Relaxed structures: Im-3m Mo(110) on P21/c Ca3WO6(001)

9 cells of Mo(110) on 2 of Ca3WO6(001), with [1-12] along [110]; the film is strained by +4.9% and −3.1% in the plane and −0.4% along its normal. The learned potential PET-MAD placed the film on the substrate, for up to three pairs of terminations. DFT then relaxed up to 6 Å on each side of the interface, with the rest of the substrate held and the rest of the film rigid, and the same atoms of each slab alone.

The interface (Ca30Mo54O60W10), relaxed in r2SCAN+rVV10:
154
Lattice="5.5181 5.8114 0 -5.5181 5.8114 0 0 0 44.8" pbc="T T F"
O -4.846 5.48 6.646
O 0.672 5.48 6.646
O 2.389 2.595 6.968
Ca 0.253 3.37 7.011
Ca -2.838 6.123 6.986
Ca 2.68 6.123 6.986
O 2.389 8.407 6.968
Ca 0.253 9.181 7.011
O -1.749 4.553 8.262
O 3.769 4.553 8.262
O -0.961 1.985 8.445
O -0.961 7.796 8.445
W -2.589 2.909 8.768
Ca -5.445 5.834 8.774
Ca 0.073 5.834 8.774
W -2.589 8.72 8.768
O 1.299 3.881 9.151
O 1.299 9.692 9.151
O -3.487 7.046 9.251
O 2.031 7.046 9.251
O -2.042 3.202 10.596
O -2.042 9.013 10.596
Ca 0.183 2.562 10.722
Ca 0.183 8.374 10.722
Ca -2.761 5.456 10.82
Ca 2.757 5.456 10.82
O -0.554 6.13 10.98
O 4.964 6.13 10.98
O 0.994 4.208 12.198
O 0.994 10.019 12.198
O -3.872 6.827 12.36
O 1.647 6.827 12.36
Ca -2.686 2.906 12.764
W -5.445 5.811 12.764
W 0.074 5.811 12.764
Ca -2.686 8.717 12.764
O -1.499 4.796 13.169
O 4.019 4.796 13.169
O -0.847 1.604 13.331
O -0.847 7.415 13.331
O -4.817 5.5 14.559
O 0.702 5.5 14.559
Ca -2.605 6.159 14.708
Ca 2.913 6.159 14.708
Ca -0.031 3.253 14.804
Ca -0.031 9.065 14.804
O 2.18 2.595 14.953
O 2.18 8.406 14.953
O -1.789 4.51 16.181
O 3.729 4.51 16.181
O -1.137 1.89 16.344
O -1.137 7.701 16.344
W -2.71 2.906 16.748
Ca -5.469 5.811 16.748
Ca 0.049 5.811 16.748
W -2.71 8.717 16.748
O 1.235 3.921 17.152
O 1.235 9.733 17.152
O -3.631 7.113 17.314
O 1.887 7.113 17.314
O -2.082 3.217 18.543
O -2.082 9.028 18.543
Ca 0.129 2.558 18.691
Ca 0.129 8.369 18.691
Ca -2.815 5.464 18.788
Ca 2.703 5.464 18.788
O -0.604 6.123 18.936
O 4.915 6.122 18.936
O 0.945 4.208 20.165
O 0.945 10.019 20.165
O 1.615 6.824 20.329
O -3.955 6.854 20.312
Ca -2.705 2.899 20.745
W -5.497 5.81 20.742
W 0.02 5.811 20.704
Ca 2.751 2.921 20.764
O -1.56 4.819 21.061
O 3.976 4.786 21.178
O -0.891 7.441 21.202
O -0.902 1.562 21.429
O -4.79 5.451 22.506
O 0.614 5.511 22.515
Ca -2.594 6.225 22.605
Ca -0.046 9.036 22.646
Ca 2.777 6.144 22.727
Ca -0.043 3.285 22.854
O 2.137 8.418 22.915
O 2.049 2.53 22.964
O -1.833 4.499 23.941
O -1.242 7.683 24.028
O 3.845 4.579 24.235
Ca -5.345 5.938 24.611
W -2.7 3.002 24.699
Ca -0.032 5.894 24.655
W -2.604 8.845 24.716
O -1.038 2.112 24.779
O 1.19 3.881 25.014
O 1.965 6.999 24.995
O 1.248 9.723 25.385
O -3.524 7.021 25.506
Mo -1.095 2.478 27.042
Mo 2.033 7.017 27.003
Mo 1.355 3.923 27.076
Mo -2.288 7.689 27.07
Mo 0.15 9.021 27.134
Mo -2.893 4.458 27.185
Mo 3.782 5.076 27.213
Mo -4.683 6.576 27.333
Mo -0.487 5.743 27.447
Mo 1.109 2.254 29.334
Mo 4.119 6.747 29.325
Mo -0.138 7.43 29.34
Mo 2.327 8.69 29.299
Mo -2.004 9.36 29.321
Mo 0.456 10.58 29.33
Mo -0.761 4.129 29.369
Mo 1.706 5.479 29.419
Mo -2.638 6.085 29.423
Mo 0.163 9.009 31.545
Mo -1.063 2.538 31.553
Mo 1.39 3.857 31.568
Mo -2.906 4.486 31.554
Mo 3.851 5.138 31.572
Mo -0.458 5.786 31.58
Mo -4.763 6.425 31.57
Mo 1.998 7.069 31.561
Mo -2.297 7.717 31.561
Mo 1.079 2.23 33.782
Mo -0.761 4.167 33.782
Mo 1.692 5.458 33.782
Mo -2.6 6.104 33.782
Mo 4.144 6.75 33.782
Mo -0.148 7.395 33.782
Mo 2.305 8.687 33.782
Mo -1.987 9.332 33.782
Mo 0.465 10.624 33.782
Mo -1.069 2.549 35.993
Mo 1.383 3.84 35.993
Mo -2.909 4.486 35.993
Mo 3.836 5.131 35.993
Mo -0.456 5.777 35.993
Mo -4.748 6.423 35.993
Mo 1.996 7.069 35.993
Mo -2.296 7.714 35.993
Mo 0.157 9.006 35.993
Mo 1.079 2.229 38.116
Mo -0.761 4.166 38.116
Mo 1.692 5.457 38.116
Mo -2.6 6.103 38.116
Mo 4.144 6.749 38.116
Mo -0.148 7.395 38.116
Mo 2.305 8.686 38.116
Mo -1.987 9.332 38.116
Mo 0.465 10.623 38.116

The strained slab of Im-3m Mo(110) alone (Mo54), relaxed in r2SCAN+rVV10:
54
Lattice="5.5181 5.8114 0 -5.5181 5.8114 0 0 0 24" pbc="T T F"
Mo -1.076 2.63 6.549
Mo 1.376 3.921 6.549
Mo -2.916 4.567 6.549
Mo 3.829 5.212 6.549
Mo -0.463 5.858 6.549
Mo -4.755 6.504 6.549
Mo 1.989 7.149 6.549
Mo -2.303 7.795 6.549
Mo 0.15 9.087 6.549
Mo 1.069 2.308 8.662
Mo -0.77 4.245 8.662
Mo 1.683 5.536 8.662
Mo -2.609 6.182 8.662
Mo 4.135 6.828 8.662
Mo -0.157 7.473 8.662
Mo 2.296 8.765 8.662
Mo -1.996 9.41 8.662
Mo 0.456 10.702 8.662
Mo -1.076 2.63 10.88
Mo 1.376 3.921 10.88
Mo -2.916 4.567 10.88
Mo 3.829 5.213 10.88
Mo -0.463 5.858 10.88
Mo -4.755 6.504 10.88
Mo 1.989 7.15 10.88
Mo -2.303 7.795 10.88
Mo 0.15 9.087 10.88
Mo 1.07 2.307 13.102
Mo -0.769 4.244 13.102
Mo 1.683 5.536 13.102
Mo -2.609 6.181 13.102
Mo 4.136 6.827 13.102
Mo -0.156 7.473 13.102
Mo 2.296 8.764 13.102
Mo -1.996 9.41 13.102
Mo 0.457 10.701 13.102
Mo -1.078 2.626 15.313
Mo 1.374 3.918 15.313
Mo -2.917 4.563 15.313
Mo 3.827 5.209 15.313
Mo -0.465 5.855 15.313
Mo -4.757 6.5 15.313
Mo 1.988 7.146 15.313
Mo -2.304 7.792 15.313
Mo 0.148 9.083 15.313
Mo 1.07 2.307 17.437
Mo -0.769 4.244 17.437
Mo 1.683 5.535 17.437
Mo -2.609 6.181 17.437
Mo 4.136 6.827 17.437
Mo -0.156 7.472 17.437
Mo 2.296 8.764 17.437
Mo -1.996 9.409 17.437
Mo 0.457 10.701 17.437

The interface (Ca30Mo54O60W10), relaxed in r2SCAN+rVV10:
154
Lattice="5.5181 5.8114 0 -5.5181 5.8114 0 0 0 46.08" pbc="T T F"
O 0.948 4.418 7.002
O 0.948 10.23 7.002
O -3.882 6.942 7.532
O 1.636 6.942 7.532
Ca -2.726 3.073 7.572
Ca 2.792 3.073 7.572
W -5.23 5.799 7.971
W 0.288 5.799 7.971
O -0.918 1.487 8.165
O -0.918 7.299 8.165
O -1.324 4.713 8.277
O 4.194 4.713 8.277
O -4.623 5.412 9.642
O 0.895 5.412 9.642
Ca -2.454 6.225 9.632
Ca 3.065 6.225 9.632
Ca -0.066 3.156 9.691
Ca -0.066 8.967 9.691
O 2.243 2.666 9.876
O 2.243 8.477 9.876
O -1.72 4.499 11.171
O 3.798 4.499 11.171
O -1.116 1.844 11.252
O -1.116 7.655 11.252
W -2.679 2.919 11.686
W -2.679 8.73 11.686
Ca -5.427 5.791 11.76
Ca 0.091 5.791 11.76
O 1.284 3.922 12.108
O 1.284 9.733 12.108
O -3.582 7.113 12.27
O 1.936 7.113 12.27
O -2.033 3.217 13.498
O -2.033 9.028 13.498
Ca 0.178 2.558 13.647
Ca 0.178 8.369 13.647
Ca -2.766 5.464 13.743
Ca 2.752 5.464 13.743
O -0.555 6.122 13.892
O 4.964 6.123 13.892
O 0.994 4.208 15.121
O 0.994 10.019 15.121
O -3.872 6.827 15.283
O 1.647 6.827 15.283
Ca -2.686 2.906 15.687
W -5.445 5.811 15.687
W 0.074 5.811 15.687
Ca -2.686 8.717 15.687
O -1.499 4.796 16.091
O 4.019 4.796 16.091
O -0.847 1.604 16.253
O -0.847 7.415 16.253
O -4.817 5.5 17.482
O 0.702 5.5 17.482
Ca -2.605 6.159 17.63
Ca 2.913 6.159 17.63
Ca -0.031 3.253 17.727
Ca -0.031 9.065 17.727
O 2.18 2.595 17.876
O 2.18 8.406 17.876
O -1.789 4.51 19.104
O 3.729 4.51 19.104
O -1.137 1.89 19.266
O -1.137 7.701 19.266
W -2.71 2.906 19.67
Ca -5.469 5.811 19.67
Ca 0.049 5.811 19.67
W -2.71 8.717 19.67
O 1.235 3.921 20.075
O 1.235 9.733 20.075
O -3.631 7.113 20.237
O 1.887 7.113 20.237
O -2.041 3.251 21.44
O -2.146 9.004 21.496
Ca 0.153 2.534 21.577
Ca 0.068 8.39 21.584
Ca 2.678 5.446 21.727
Ca -2.799 5.512 21.698
O 4.925 6.067 21.843
O -0.604 6.163 21.828
O 0.886 4.226 22.998
O 0.901 9.95 23.126
O -3.942 6.804 23.293
O 1.547 6.927 23.281
Ca -2.706 2.937 23.529
W -0.01 5.841 23.652
W -0.015 11.595 23.67
Ca 2.647 2.965 23.801
O -1.594 4.824 24.027
O 3.879 4.815 24.024
O -0.939 1.588 24.167
O -1.004 7.405 24.25
O 0.718 5.44 25.313
O -4.953 5.404 25.427
Ca -2.822 6.189 25.447
Ca 2.82 6.295 25.427
Ca 0.227 8.966 25.422
Ca -0.366 3.345 25.528
O 2.547 8.654 25.885
O 1.679 2.447 25.997
Mo 1.517 2.415 27.91
Mo 2.63 8.783 27.854
Mo -4.694 5.012 28.234
Mo -1.639 9.46 28.337
Mo -1.022 1.097 28.385
Mo -0.407 4.375 28.428
Mo 2.007 5.575 28.364
Mo -2.256 6.25 28.423
Mo 0.201 7.531 28.357
Mo -0.711 2.717 30.392
Mo 4.196 5.29 30.449
Mo -1.994 7.894 30.445
Mo 0.568 9.185 30.377
Mo 1.746 4.008 30.483
Mo -2.574 4.637 30.469
Mo -0.098 5.959 30.498
Mo -4.402 6.571 30.462
Mo 2.345 7.221 30.456
Mo -2.858 3.032 32.642
Mo -1.027 1.1 32.654
Mo 1.414 2.397 32.655
Mo -0.41 4.331 32.663
Mo -4.702 4.98 32.657
Mo 2.049 5.626 32.666
Mo -2.256 6.262 32.667
Mo 0.193 7.572 32.655
Mo -1.619 9.495 32.651
Mo -0.719 2.718 34.874
Mo 1.734 4.009 34.874
Mo -2.558 4.655 34.874
Mo 4.186 5.301 34.874
Mo -0.106 5.946 34.874
Mo -4.398 6.592 34.874
Mo 2.347 7.238 34.874
Mo -1.945 7.883 34.874
Mo 0.507 9.175 34.874
Mo -1.027 1.1 37.085
Mo 1.425 2.391 37.085
Mo -2.867 3.037 37.085
Mo -0.414 4.328 37.085
Mo -4.706 4.974 37.085
Mo 2.038 5.62 37.085
Mo -2.254 6.265 37.085
Mo 0.199 7.557 37.085
Mo -1.641 9.494 37.085
Mo -0.719 2.717 39.208
Mo 1.734 4.009 39.208
Mo -2.558 4.654 39.208
Mo 4.186 5.3 39.208
Mo -0.106 5.946 39.208
Mo -4.397 6.591 39.208
Mo 2.347 7.237 39.208
Mo -1.945 7.883 39.208
Mo 0.508 9.174 39.208
